Relaxed structures from a DFT study of the gas-phase ligand exchange Al(CH3CH(CH3)O)(CH3)2 + AlH3 → AlH(CH3CH(CH3)O)(CH3) + AlH2(CH3)

They can include metastable forms and fragments. Learned potentials proposed many of the starting structures.

A free molecule (1 Al, 4 C, 11 H and 1 O atoms, singlet), relaxed in ωB97X-D3(BJ):
17
pbc="F F F"
Al -0.028 0.704 1.657
C 1.471 0.97 2.859
H 1.583 2.036 3.122
H 2.422 0.627 2.422
H 1.319 0.43 3.809
C -0.624 -1.787 -1.184
H 0.391 -2.106 -1.474
H -1.321 -2.054 -1.994
H -0.914 -2.345 -0.279
C -0.642 -0.286 -0.917
H -1.67 0.004 -0.617
C -0.256 0.521 -2.153
H 0.767 0.261 -2.468
H -0.944 0.317 -2.989
H -0.286 1.6 -1.935
O 0.261 0.013 0.136
H -1.529 1.094 2.003

The products' complex (2 Al, 5 C, 16 H and 1 O atoms, singlet), relaxed in ωB97X-D3(BJ):
24
pbc="F F F"
Al -0.449 0.192 1.861
C 1.103 -0.597 2.734
H 1.032 -1.699 2.754
H 2.04 -0.337 2.215
H 1.199 -0.263 3.781
C 1.633 2.388 -0.819
H 2.419 1.795 -0.322
H 1.859 3.453 -0.642
H 1.727 2.216 -1.905
C -0.576 -0.605 -2.265
H -0.753 0.432 -2.596
H 0.504 -0.814 -2.324
H -1.103 -1.271 -2.965
C -1.08 -0.815 -0.846
H -2.155 -0.567 -0.796
C -0.862 -2.231 -0.335
H 0.21 -2.481 -0.345
H -1.4 -2.956 -0.965
H -1.24 -2.34 0.695
O -0.389 0.098 0.025
Al -0.144 1.909 -0.182
H -1.942 0.011 2.373
H -1.483 2.591 -0.697
H -0.152 1.89 1.566

The reactants' complex (2 Al, 5 C, 16 H and 1 O atoms, singlet), relaxed in ωB97X-D3(BJ):
24
pbc="F F F"
Al 1.224 0.882 0.019
C 2.391 0.519 -1.498
H 2.724 -0.534 -1.501
H 1.886 0.706 -2.46
H 3.301 1.142 -1.475
C 1.733 0.707 1.895
H 0.91 0.991 2.573
H 2.027 -0.327 2.149
H 2.596 1.349 2.142
C -2.533 -0.997 -0.289
H -3.136 -0.111 -0.03
H -2.494 -1.086 -1.386
H -3.048 -1.88 0.119
C -1.129 -0.885 0.284
H -1.188 -0.765 1.381
C -0.25 -2.081 -0.05
H 0.757 -1.964 0.382
H -0.684 -3.005 0.362
H -0.153 -2.191 -1.141
O -0.509 0.3 -0.245
Al -1.193 2 -0.317
H 0.468 2.465 -0.215
H -1.936 2.367 1.038
H -1.765 2.397 -1.739

An intermediate (2 Al, 5 C, 16 H and 1 O atoms, singlet), relaxed in ωB97X-D3(BJ):
24
pbc="F F F"
Al 0.268 0.688 1.007
C 1.197 2.014 2.068
H 0.558 2.411 2.874
H 1.517 2.868 1.446
H 2.103 1.596 2.534
C -1.507 1.65 0.282
H -1.598 2.583 0.857
H -2.456 1.515 -0.27
H -0.805 1.838 -0.554
C 1.948 -2.097 -1.359
H 2.56 -1.454 -2.011
H 2.548 -2.357 -0.473
H 1.708 -3.024 -1.904
C 0.679 -1.361 -0.943
H 0.082 -2.033 -0.294
C -0.179 -0.976 -2.145
H -0.451 -1.864 -2.738
H -1.113 -0.49 -1.822
H 0.374 -0.277 -2.794
O 1.042 -0.206 -0.209
Al -2.177 -0.001 1.404
H -2.674 -1.165 0.452
H -0.619 -0.445 1.977
H -3.006 0.586 2.615
